Relaxed surfaces of Zr3TiO8 (I-42m)

Miller indices refer to the conventional cell with roughly a = 5.1 Å, c = 10.6 Å. A slab's termination, or an adsorbate's site, needn't be the most stable one. Unless it was free, the lattice is the bulk crystal's, which may come from another functional.

A (001) slab (16 O, 2 Ti and 6 Zr atoms), relaxed in r2SCAN+rVV10 with the first 8 atoms held:
24
Lattice="5.0312 0 0 0 5.0312 0 0 0 24.7533" pbc="T T F"
Zr 2.516 0 11.067
Zr 0 2.516 11.067
O 3.984 1.047 12.044
O 1.047 3.984 12.044
O 1.398 1.398 12.71
O 3.634 3.634 12.71
Zr 0 0 13.672
Ti 2.516 2.516 13.672
O 1.189 1.189 7.548
O 3.843 3.843 7.548
Ti 0 0 8.318
Zr 2.516 2.516 8.497
O 3.896 1.135 9.275
O 1.135 3.896 9.275
O 1.486 1.486 10.15
O 3.545 3.545 10.15
O 3.649 1.382 14.588
O 1.382 3.649 14.588
O 1.072 1.072 15.376
O 3.96 3.96 15.376
Zr 2.516 0 16.287
Zr 0 2.516 16.287
O 3.701 1.33 17.234
O 1.33 3.701 17.234

A (100) slab (40 O, 5 Ti and 15 Zr atoms), relaxed in r2SCAN+rVV10:
60
Lattice="5.0312 0 0 0 10.4191 0 0 0 27.2987" pbc="T T F"
O 3.807 1.215 7.589
O 1.225 9.204 7.589
O 4.024 4.089 7.666
O 1.007 6.33 7.666
Zr 0 0 8.566
Zr 2.954 2.675 8.668
Ti 0 5.21 8.657
Zr 2.078 7.744 8.668
O 1.214 1.487 9.465
O 1.422 4.146 9.458
O 3.609 6.273 9.458
O 3.817 8.932 9.465
O 3.739 1.129 10.131
O 1.292 9.29 10.131
O 3.886 3.72 10.18
O 1.146 6.699 10.18
Ti 2.516 0 10.978
Zr 0.143 2.448 11.113
Zr 2.516 5.21 11.064
Zr 4.888 7.972 11.113
O 1.415 0.905 12.148
O 1.504 3.563 12.071
O 3.527 6.856 12.071
O 3.616 9.514 12.148
O 3.836 4.273 12.623
O 1.195 6.146 12.623
O 4.05 1.675 12.689
O 0.982 8.744 12.689
Zr 0 0 13.649
Zr 2.516 2.7 13.649
Ti 0 5.21 13.649
Zr 2.516 7.719 13.649
O 0.982 1.675 14.61
O 4.05 8.744 14.61
O 1.195 4.273 14.676
O 3.836 6.146 14.676
O 3.616 0.905 15.151
O 3.527 3.563 15.228
O 1.504 6.856 15.228
O 1.415 9.514 15.151
Zr 4.888 2.448 16.185
Zr 2.516 5.21 16.234
Zr 0.143 7.972 16.185
Ti 2.516 0 16.32
O 1.146 3.72 17.119
O 3.886 6.699 17.119
O 1.292 1.129 17.168
O 3.739 9.29 17.168
O 3.817 1.487 17.834
O 3.609 4.146 17.84
O 1.422 6.273 17.84
O 1.214 8.932 17.834
Zr 2.078 2.675 18.63
Ti 0 5.21 18.642
Zr 2.954 7.744 18.63
Zr 0 0 18.733
O 1.007 4.089 19.633
O 4.024 6.33 19.633
O 1.225 1.215 19.71
O 3.807 9.204 19.71

A (105) slab (48 O, 6 Ti and 18 Zr atoms), relaxed in r2SCAN+rVV10 with the first 29 atoms held:
72
Lattice="5.0312 0 0 -2.5156 13.6143 0 0 0 26.8717" pbc="T T F"
Ti 0 1.993 11.21
O 1.468 5.908 11.35
O 1.118 3.395 11.671
Zr 2.516 7.638 11.691
O 1.398 11.624 11.818
O 3.563 3.973 12.152
O 1.047 8.98 12.193
Zr 0 13.284 12.172
O 3.913 1.329 12.527
Zr 0 5.314 12.654
O -1.398 9.558 12.674
O -1.047 7.045 12.994
Ti 2.516 10.959 13.135
O 1.468 1.26 13.276
Zr 2.516 2.99 13.616
O -1.398 12.361 13.596
O 1.398 6.976 13.743
O 1.047 4.332 14.118
Zr 0 8.635 14.098
O 1.047 12.939 14.077
O 1.398 10.295 14.452
Zr 0 0.666 14.579
O 3.634 4.91 14.599
O 3.984 2.396 14.92
Ti 2.516 6.311 15.06
O -1.047 10.226 15.201
O -1.398 7.712 15.521
Zr 0 11.956 15.542
O 1.398 2.328 15.669
O 3.698 1.836 7.41
O -0.964 7.554 7.927
Zr -0.346 3.394 8.148
O -1.349 13.347 8.213
O 3.294 4.679 8.351
Zr 2.899 9.042 8.654
Zr 2.504 1.062 8.818
O 0.815 5.22 8.842
O -0.971 10.59 8.827
O 1.334 2.703 9.107
Ti -0.065 6.743 9.291
O 1.6 10.658 9.297
Zr -2.237 12.327 9.644
O 1.356 8.014 9.662
O 3.828 2.689 9.924
O 1.136 13.554 10.073
Zr 2.404 4.432 10.169
O -1.191 8.547 10.345
O 3.846 6.011 10.594
Zr 0.186 10.139 10.662
O 1.171 0.609 10.761
O -1.006 11.73 11.127
O 1.184 8.143 16.002
O -1.554 13.246 16.002
Zr -0.054 3.861 16.115
O 1.474 5.526 16.428
Zr 2.739 9.409 16.645
O 3.494 0.21 16.771
O 1.395 11.124 16.851
Ti 2.214 1.69 17.199
O -0.951 5.594 17.323
O 3.498 3.008 17.49
Zr 0.311 7.27 17.612
O -1.121 11.345 17.655
O 1.028 3.402 17.88
Zr 2.497 12.885 17.894
O -0.925 8.793 18.015
Zr 2.382 4.804 18.144
O 1.193 0.751 18.424
O 1.527 9.087 18.396
Ti 0.456 10.55 18.421
O 1.42 6.298 18.976
O 1.308 11.884 19.271

A (112) slab (32 O, 4 Ti and 12 Zr atoms), relaxed in r2SCAN+rVV10 with the first 20 atoms held:
48
Lattice="6.3084 0 0 0 7.1152 0 0 0 25.8213" pbc="T T F"
O 4.475 0 11.051
Zr 2.296 0 11.356
Zr 5.45 1.779 11.356
Ti 2.296 3.558 11.356
Zr 5.45 5.336 11.356
O 3.09 1.976 11.899
O 3.09 5.139 11.899
O 0.609 3.558 12.119
O 0.387 0 12.445
O 5.253 2.076 13.376
O 5.253 5.039 13.376
O 2.805 0 13.497
O 2.469 3.558 13.989
Ti 0.289 0 14.294
Zr 3.444 1.779 14.294
Zr 0.289 3.558 14.294
Zr 3.444 5.336 14.294
O 1.084 1.581 14.837
O 1.084 5.534 14.837
O 4.912 0 15.057
O 0.529 0 7.629
O 3.051 2.043 7.551
O 3.051 5.072 7.551
O 0.138 3.558 7.891
Zr 1.214 1.767 8.387
Zr 4.206 3.558 8.431
Zr 1.214 5.348 8.387
Ti 4.303 0 8.564
O 5.112 1.545 9.034
O 5.112 5.57 9.034
O 2.632 0 9.238
O 2.332 3.558 9.515
O 0.963 1.485 10.43
O 0.963 5.63 10.43
O 4.777 3.558 10.541
O 4.693 3.558 15.408
O 3.24 1.506 16.278
O 3.24 5.609 16.278
O 0.84 3.558 16.398
O 0.462 0 16.956
Zr 4.496 0 17.239
Zr 1.467 1.76 17.18
Zr 1.467 5.355 17.18
Ti 4.518 3.558 17.299
O 5.399 1.985 17.803
O 5.399 5.13 17.803
O 2.776 3.558 17.999
O 2.732 0 18.245

A (001) slab (24 O, 3 Ti and 9 Zr atoms), relaxed in r2SCAN+rVV10 with the first 16 atoms held:
36
Lattice="5.0312 0 0 0 5.0312 0 0 0 29.9628" pbc="T T F"
O 3.984 1.047 12.044
O 1.047 3.984 12.044
O 1.398 1.398 12.71
O 3.634 3.634 12.71
Zr 0 0 13.672
Ti 2.516 2.516 13.672
O 3.634 1.398 14.634
O 1.398 3.634 14.634
O 1.047 1.047 15.3
O 3.984 3.984 15.3
Zr 2.516 0 16.276
Zr 0 2.516 16.276
O 3.563 1.468 17.253
O 1.468 3.563 17.253
O 1.118 1.118 17.919
O 3.913 3.913 17.919
O 1.188 1.188 7.553
O 3.844 3.844 7.553
Ti 0 0 8.325
Zr 2.516 2.516 8.503
O 3.895 1.136 9.282
O 1.136 3.895 9.282
O 1.484 1.484 10.154
O 3.547 3.547 10.154
Zr 2.516 0 11.074
Zr 0 2.516 11.074
Ti 0 0 18.871
Zr 2.516 2.516 18.888
O 3.902 1.13 19.799
O 1.13 3.902 19.799
O 1.448 1.448 20.586
O 3.583 3.583 20.586
Zr 2.516 0 21.496
Zr 0 2.516 21.496
O 3.845 1.186 22.444
O 1.186 3.845 22.444

A (111) slab (56 O, 7 Ti and 21 Zr atoms), relaxed in r2SCAN+rVV10 with the first 31 atoms held:
84
Lattice="7.1152 0 0 -3.5576 11.0097 0 0 0 26.8502" pbc="T T F"
O 0 2.019 11.43
Zr 1.779 3.04 11.464
Zr 5.336 3.04 11.464
O 3.558 4.658 11.808
O -2.076 9.469 11.78
O 2.076 9.469 11.78
O 0 4.53 12.182
Zr 0 0 12.306
Ti 3.558 0 12.306
O 1.976 0.911 12.617
O 5.139 0.911 12.617
O 0 7.142 12.55
O 3.558 6.949 13.113
Zr -1.779 7.97 13.147
Zr 1.779 7.97 13.147
O 2.076 3.389 13.463
O 5.039 3.389 13.463
O 0 9.588 13.491
O 3.558 9.461 13.865
Ti 0 4.93 13.989
Zr 3.558 4.93 13.989
O 0 1.062 14.234
O -1.581 5.841 14.3
O 1.581 5.841 14.3
O 3.558 0.87 14.797
Zr 1.779 1.89 14.831
Zr 5.336 1.89 14.831
O -1.481 8.319 15.146
O 1.481 8.319 15.146
O 0 3.509 15.175
O 3.558 3.381 15.549
O -0.279 1.788 7.323
O 0.332 4.443 7.527
O 3.782 2.765 7.735
Zr 5.768 3.382 8.123
Zr 2.084 3.996 8.272
O 1.34 10.514 8.378
O -1.688 10.747 8.431
Ti 0.342 0.903 8.746
O 3.497 5.383 8.742
Zr 3.684 0.958 8.988
O 3.532 8.235 9.194
O 1.612 2.179 9.25
O 5.617 1.871 9.462
O -0.066 7.999 9.548
Zr -1.888 9.105 9.781
Zr 1.785 9.119 9.767
O -1.279 4.429 9.921
O 1.48 4.604 10.109
O 3.505 10.669 10.145
Ti 3.477 6.036 10.458
O -0.03 10.521 10.538
Zr -0.038 6.118 10.685
O 3.548 2.183 10.841
O -2.011 6.892 10.906
O 1.934 6.989 10.913
Zr 0.054 9.819 15.581
Ti 3.589 10.037 15.569
O 1.993 10.784 15.724
O 3.482 6.168 15.983
O -1.867 10.869 16.077
O -0.049 5.893 16.658
Zr -1.87 6.904 16.739
Zr 1.717 6.92 16.735
O 5.713 2.166 16.803
O 3.557 8.667 16.817
O 1.504 2.329 16.871
O -0.099 8.431 17.206
Zr -0.071 3.83 17.325
Ti 3.447 3.783 17.378
O 5.041 4.672 17.586
O 0.318 10.877 17.579
O 1.941 4.785 17.701
Zr 2.051 0.743 18.013
O 0.126 0.034 18.175
Zr 5.536 1.226 18.567
O 3.552 2.241 18.574
O -2.332 7.431 18.629
O 1.848 7.905 18.644
Zr 3.601 9.005 18.795
Ti 0.338 9.375 18.769
O -0.352 2.692 19.04
O -1.343 9.961 19.321
O 1.736 10.309 19.613

A (113) slab (72 O, 9 Ti and 27 Zr atoms), relaxed in r2SCAN+rVV10 with the first 44 atoms held:
108
Lattice="7.1152 0 0 3.5576 14.9153 0 0 0 27.161" pbc="T T F"
Ti 3.558 6.185 11.513
Zr 7.115 6.185 11.513
O 7.115 8.382 11.644
O 5.634 11.232 11.591
O 8.596 11.232 11.591
O 3.558 4.381 11.929
Zr 5.336 9.277 12.135
Zr 8.894 9.277 12.135
O 7.115 4.098 12.205
O 1.976 6.857 12.202
O 5.139 6.857 12.202
O 7.115 0.077 12.47
O 2.076 2.502 12.834
O 5.039 2.502 12.834
Ti 3.558 12.37 12.756
Zr 7.115 12.37 12.756
O 7.115 14.567 12.886
O 3.558 10.566 13.172
Zr 1.779 0.547 13.377
Zr 5.336 0.547 13.377
O 7.115 10.283 13.448
O 5.139 13.042 13.444
O 9.092 13.042 13.444
O 7.115 6.262 13.713
Zr 3.558 3.639 13.999
Ti 7.115 3.639 13.999
O 3.558 5.836 14.129
O 2.076 8.687 14.076
O 5.039 8.687 14.076
O 7.115 1.836 14.415
Zr 1.779 6.732 14.62
Zr 5.336 6.732 14.62
O 3.558 1.553 14.691
O 1.581 4.311 14.687
O 5.534 4.311 14.687
O 7.115 12.447 14.956
Zr 3.558 9.824 15.241
Ti 7.115 9.824 15.241
O 5.039 14.872 15.319
O 9.192 14.872 15.319
O 3.558 12.021 15.371
O 7.115 8.02 15.657
Zr 5.336 12.916 15.862
Zr 8.894 12.916 15.862
O 7.115 5.423 7.522
O 3.558 5.277 7.621
O 1.979 7.932 7.951
O 5.136 7.932 7.951
Zr 1.784 5.949 8.314
Zr 5.331 5.949 8.314
O 7.115 11.397 8.735
O 3.558 10.993 8.93
Zr 3.558 8.783 9.046
Ti 7.115 8.782 9.163
O 5.086 13.88 9.187
O 9.145 13.88 9.187
O 7.115 7.02 9.57
Zr 5.367 11.898 9.647
Zr 8.863 11.898 9.647
O 3.558 6.737 9.764
O 5.584 9.497 9.833
O 8.647 9.497 9.833
O 3.558 2.5 9.974
O 7.115 2.144 10.2
O 1.493 4.947 10.181
O 5.623 4.947 10.181
Zr 3.558 14.797 10.256
Ti 7.115 14.902 10.409
O 7.115 13.121 10.743
Zr 1.81 3.047 10.878
Zr 5.305 3.047 10.878
O 3.558 12.773 10.964
O 2.011 0.672 11.055
O 5.105 0.672 11.055
O 3.558 8.849 11.213
O 3.558 7.696 15.93
O 5.543 10.453 15.96
O 8.688 10.453 15.96
O 3.558 3.714 16.171
Zr 7.115 1.092 16.446
Ti 3.558 1.179 16.547
O 1.504 6.137 16.522
O 5.611 6.137 16.522
O 7.115 3.273 16.559
Zr 1.748 4.218 17.073
Zr 5.368 4.218 17.073
O 7.115 14.306 17.074
O 1.961 1.866 17.231
O 5.154 1.866 17.231
O 3.558 9.839 17.349
O 3.558 14.077 17.347
Zr 7.115 7.175 17.685
O 5.61 12.223 17.711
O 8.62 12.223 17.711
Ti 3.558 7.165 17.752
O 7.115 9.351 17.854
O 3.558 5.317 18.1
O 7.115 5.169 18.305
Zr 5.341 10.301 18.269
Zr 8.89 10.301 18.269
O 1.994 7.914 18.444
O 5.121 7.914 18.444
Zr 7.115 13.128 19.068
Ti 3.558 13.181 19.102
O 3.558 11.292 19.329
O 7.115 11.212 19.549
O 5.197 13.709 19.759
O 9.033 13.709 19.759

A (107) slab (64 O, 8 Ti and 24 Zr atoms), relaxed in r2SCAN+rVV10 with the first 38 atoms held:
96
Lattice="5.0312 0 0 -2.5156 18.3638 0 0 0 27.1078" pbc="T T F"
O 1.398 15.816 11.419
O 1.047 13.147 11.514
Zr 0 9.454 11.588
O 1.118 2.823 11.837
O 1.468 5.356 11.782
Zr 0 17.429 11.945
O -1.047 11.139 12.109
O -1.398 13.672 12.053
Zr 2.516 7.041 12.302
O 3.563 3.348 12.376
O 3.913 0.679 12.471
Ti 2.516 15.017 12.659
O 1.398 10.992 12.846
O 1.047 8.323 12.942
Zr 0 4.629 13.016
O 1.468 0.532 13.209
O -1.398 16.362 13.264
Zr 0 12.605 13.372
O 3.984 6.314 13.536
O 3.634 8.847 13.481
Zr 2.516 2.217 13.729
O 1.047 16.887 13.803
O 1.398 14.218 13.899
Ti 2.516 10.193 14.086
O 1.398 6.167 14.274
O 1.047 3.498 14.369
Zr 2.516 18.168 14.443
O -1.047 14.071 14.636
O -1.398 11.538 14.692
Zr 0 7.78 14.8
O 3.634 4.023 14.908
O 3.984 1.49 14.963
O 1.047 12.062 15.231
Zr 0 15.756 15.157
O 1.398 9.393 15.326
Ti 2.516 5.368 15.513
O 1.398 1.343 15.701
O -1.468 17.037 15.796
O 3.622 1.725 7.48
O 1.278 9.932 7.88
O -1.371 17.817 8.095
Zr -0.414 3.214 8.331
O 3.668 7.368 8.458
O 3.295 4.571 8.68
Zr 2.401 0.798 8.788
O 1.479 15.365 8.767
Ti 0.435 11.19 8.868
O 1.536 12.604 9.043
Zr 2.482 8.825 9.134
O 1.281 2.447 9.191
O 0.762 4.987 9.171
O -1.146 10.3 9.539
O -0.929 12.854 9.454
Zr 2.597 16.811 9.457
Ti -0.323 6.401 9.622
O 3.784 2.395 10.034
Zr 0.33 14.326 10.029
O 1.07 18.065 10.032
O 0.961 7.742 10.175
Zr 2.344 4.061 10.421
O 1.376 10.418 10.363
O -0.962 15.936 10.529
O 1.118 0.183 10.688
Zr 2.732 12.092 10.765
O 3.802 5.62 11.031
O 3.453 8.254 10.99
Ti -0.039 1.537 11.253
Zr 2.542 13.273 15.822
O -0.964 9.203 16.043
O 3.74 6.656 16.118
Zr -0.12 2.801 16.304
O 1.402 14.919 16.375
O 1.053 17.555 16.537
O 1.35 4.5 16.726
Zr 0.287 10.727 16.688
O 1.216 7.26 16.884
Ti 2.236 0.472 17.107
O -1.06 12.332 17.055
O -1.118 14.968 17.245
Zr 2.852 8.453 17.453
O 3.36 1.86 17.588
O 3.907 4.389 17.568
Zr 2.484 16.437 17.62
O 1.51 12.717 17.798
O 1.76 10.115 17.948
O 0.857 2.287 18.038
Zr 0.047 6.012 18.001
Ti 0.239 14.111 18.257
O -1.31 17.881 18.282
Zr 2.216 3.599 18.406
O -0.816 10.179 18.45
Zr 3.103 11.746 18.738
O 3.781 7.303 18.753
O 1.27 15.423 18.934
O 1.231 5.072 19.311
O -0.743 13.2 19.516

A (213) slab (48 O, 6 Ti and 18 Zr atoms), relaxed in r2SCAN+rVV10 with the first 30 atoms held:
72
Lattice="6.3084 0 0 2.0063 11.0699 0 0 0 26.8209" pbc="T T F"
O 0.951 0.112 11.277
Zr 7.456 7.795 11.297
O 6.482 9.591 11.475
O 2.616 5.878 11.56
O 5.097 7.461 11.767
Zr 4.302 9.51 11.769
O 4.811 2.082 11.945
Zr 5.45 0.156 12.241
O 0.951 4.116 12.379
Ti 2.296 1.871 12.713
O 3.09 0.202 12.816
O 2.393 9.221 12.819
Zr 5.45 3.586 13.185
O 7.26 6.972 13.165
O 0.609 1.668 13.449
O 4.475 5.382 13.363
O 3.09 3.251 13.656
Zr 2.296 5.301 13.657
O 4.811 8.942 13.833
Zr 5.45 7.016 14.129
O 7.26 10.976 14.267
Ti 2.296 8.731 14.601
O 6.695 5.012 14.708
O 3.09 7.062 14.705
O 5.253 2.763 15.053
Zr 5.45 10.446 15.073
O 2.469 1.172 15.251
O 6.918 8.528 15.337
Zr 0.289 1.091 15.546
O 3.09 10.111 15.544
O 1.974 7.633 7.31
O 5.232 9.193 7.56
Zr 6.452 7.617 8.132
O 2.681 10.672 8.068
Zr 3.193 8.745 8.42
O 3.122 1.293 8.518
Ti 5.964 10.688 8.778
O 4.528 6.941 8.917
O 7.178 9.004 9.234
O 2.998 4.22 9.342
Zr 1.117 0.959 9.419
O 6.472 2.867 9.355
O 5.156 0.661 9.838
O 6.998 6.35 9.803
O 4.606 10.219 9.813
Zr 4.31 2.719 9.934
Zr 1.282 4.377 10.334
O 2.994 8.283 10.465
Ti 4.255 6.206 10.633
O 2.366 2.336 10.904
O 5.101 4.545 10.864
O 2.716 4.652 15.724
Zr 3.53 2.755 16.177
O 5.214 6.861 16.157
Ti 6.519 4.596 16.546
O 4.774 0.816 16.659
Zr 3.43 6.172 16.799
O 0.918 2.868 16.94
O 5.282 9.699 16.922
O 4.783 4.506 17.189
O 2.512 7.95 17.281
O 0.979 0.338 17.426
O 1.083 5.902 17.476
Zr 6.583 8.053 17.465
Zr 3.643 9.465 18.028
O 3.265 2.29 18.12
Ti 4.542 0.361 18.498
O 7.386 9.737 18.509
O 4.888 7.924 18.608
Zr 1.444 1.616 18.716
O 2.683 0.006 19.269
O 5.764 1.322 19.394

A (217) slab (72 O, 9 Ti and 27 Zr atoms), relaxed in r2SCAN+rVV10 with the first 44 atoms held:
108
Lattice="9.5091 0 0 -1.331 11.1712 0 0 0 27.2891" pbc="T T F"
O 5.3 1.293 11.533
O 8.032 8.606 11.508
Zr 6.278 7.546 11.573
O 2.642 10.134 11.789
Zr 1.523 3.58 11.883
O 8.255 0.133 12.025
O 9.026 2.712 12.115
Zr 4.947 10.786 12.193
O 2.79 1.843 12.341
O 3.523 4.29 12.466
O 7.991 6.113 12.529
Ti 0.192 6.821 12.504
O 6.701 3.915 12.75
Zr 4.947 2.855 12.814
O 2.638 7.773 12.775
O 1.311 5.443 13.03
Zr -1.139 10.061 13.125
O 5.593 6.613 13.267
Zr 3.616 6.096 13.435
O 6.364 9.193 13.356
O 0.128 8.324 13.582
Ti 8.37 2.13 13.745
O 0.861 10.771 13.707
O 6.66 1.423 13.77
O 1.307 3.083 14.016
O 4.039 10.396 13.991
Zr 2.285 9.336 14.056
O -0.02 0.753 14.272
Zr 7.039 5.371 14.366
O 4.262 1.923 14.508
O 5.033 4.502 14.598
Zr 2.285 1.405 14.676
O 8.306 3.633 14.824
O -0.47 6.081 14.948
O 3.998 7.904 15.012
Ti 5.708 8.611 14.987
O 2.708 5.705 15.233
Zr 0.954 4.646 15.297
O 8.154 9.564 15.258
O 6.827 7.234 15.513
Zr 5.708 0.68 15.607
O 1.6 8.404 15.749
O 2.371 10.983 15.839
Zr -0.378 7.886 15.918
O 2.412 1.224 7.389
O 5.318 0.885 7.833
O 1.202 4.339 7.851
Zr 2.305 11.049 8.105
Zr 2.343 2.914 8.529
O -0.337 7.319 8.51
O 4.307 3.71 8.551
O 3.875 9.395 8.758
O 2.645 6.901 8.98
Zr 0.946 5.905 9.086
O 7.728 10.592 9.057
Ti 5.608 9.689 9.225
O 1.288 9.72 9.342
O 6.654 8.264 9.397
Zr 5.646 1.925 9.497
Zr -0.65 8.9 9.641
O 3.577 1.119 9.729
O 7.611 2.656 9.747
O 6.834 0.221 9.992
O 1.11 2.223 10.078
Ti 4.348 4.95 10.055
O 2.533 4.427 10.202
Zr 8.941 1.016 10.32
O 6.418 5.803 10.355
Zr 2.869 8.231 10.447
O 0.028 4.896 10.693
O 5.307 3.594 10.773
O 0.861 7.5 10.871
Zr 7.605 4.337 11.003
O 4.126 6.611 11.065
O 4.946 9.081 11.053
Ti 2.839 0.311 11.299
O -0.227 10.902 11.288
O 7.708 1.291 16.135
Ti 4.406 3.894 16.229
O 5.637 10.044 16.152
O 1.386 0.763 16.445
O 2.68 3.115 16.391
O 6.833 4.863 16.394
O 5.615 2.632 16.72
Zr 3 7.173 16.797
Zr 7.724 11.068 16.782
O 0.205 3.801 16.956
Zr 7.765 3.153 17.062
O 1.226 6.206 17.277
O 4.365 5.33 17.411
O 4.95 7.768 17.413
O 8.214 7.102 17.547
Ti 1.629 10.495 17.505
O 5.527 0.203 17.697
O -0.019 9.447 17.685
Zr 6.302 6.25 17.794
O 2.829 9.061 18.026
Zr 1.491 2.316 18.057
Zr 4.943 9.694 18.131
O 9.159 1.591 18.183
O 6.978 9.965 18.446
O 2.706 0.706 18.63
O 7.888 4.597 18.652
Ti 0.175 5.281 18.67
Zr 8.351 8.24 19.146
O 1.265 3.967 19.268
O 6.638 7.36 19.497
O 0.048 6.784 19.771

A (215) slab (56 O, 7 Ti and 21 Zr atoms), relaxed in r2SCAN+rVV10 with the first 31 atoms held:
84
Lattice="9.5091 0 0 -2.854 9.0707 0 0 0 25.3199" pbc="T T F"
O 7.966 1.598 10.839
O 0.669 2.881 10.797
Zr 0.762 0.837 10.94
O 6.172 4.464 11.126
O 3.847 3.106 11.21
O 2.446 5.997 11.178
Ti 0 6.977 11.322
O -1.71 7.611 11.636
Zr 2.093 4.046 11.704
O -0.064 5.163 11.688
Zr 4.185 1.116 12.087
O 5.401 6.853 12.103
O 6.185 0.229 12.326
O 1.119 8.016 12.368
Zr 3.424 7.256 12.469
O 9.363 0.454 12.739
O 2.179 1.812 12.655
O 7.962 3.345 12.707
Ti 5.516 4.325 12.851
Zr 7.609 1.394 13.233
O 5.452 2.512 13.217
O 3.806 4.96 13.164
O 1.408 4.201 13.632
Zr 6.847 7.534 13.615
O 6.635 5.365 13.897
O -0.662 6.648 13.855
Zr -0.57 4.604 13.998
O 3.969 0.693 14.236
O 4.841 8.231 14.184
O 2.516 6.873 14.268
Ti 1.523 1.673 14.38
O 0.957 5.358 7.111
O 6.992 7 7.262
O 0.971 1.878 7.639
O -0.548 8.425 7.638
Zr -2.64 9.014 7.578
O 7.807 0.557 7.915
O 3.953 2.225 8.033
Ti 1.136 3.728 8.012
Zr -0.717 6.318 7.985
O 2.436 8.217 8.089
Zr 3.765 0.325 8.617
O -0.465 4.112 8.696
O 6.689 2.858 9.111
O 4.707 5.52 9.07
Zr 2.785 6.533 9.136
O 2.4 4.335 9.214
Zr 4.762 3.399 9.39
Ti 6.945 0.837 9.476
O 0.65 7.016 9.549
O 6.702 8.618 9.547
O -1.761 5.869 9.673
O 5.145 1.092 10.115
O 4.062 7.867 10.119
Zr 5.995 6.683 10.187
O 2.692 0.52 10.436
Zr 8.116 3.745 10.504
O -0.181 2.32 14.834
Zr 0.797 7.818 14.889
O -1.421 8.976 14.942
O 6.934 1.476 15.186
Zr 2.853 4.956 15.237
O 4.771 3.895 15.406
O 2.506 2.692 15.519
O 6.622 7.078 15.631
O 0.81 5.522 15.668
Zr 4.965 1.843 15.812
O 8.057 4.441 15.842
Ti 4.14 8.143 15.892
Zr 6.112 5.13 16.239
O 4.292 6.302 16.211
O 2.431 8.707 16.186
Zr 8.27 2.165 16.708
O -0.126 7.542 16.792
Zr -1.996 8.238 16.941
O 8.158 0.009 17.007
Ti -0.376 5.377 17.101
O 6.511 2.982 17.176
O 2.653 4.572 17.269
O 0.831 1.185 17.422
O 3.92 1.798 17.53
Zr 2.215 2.729 17.566
O 0.018 3.713 17.783
O 7.469 6.092 17.757
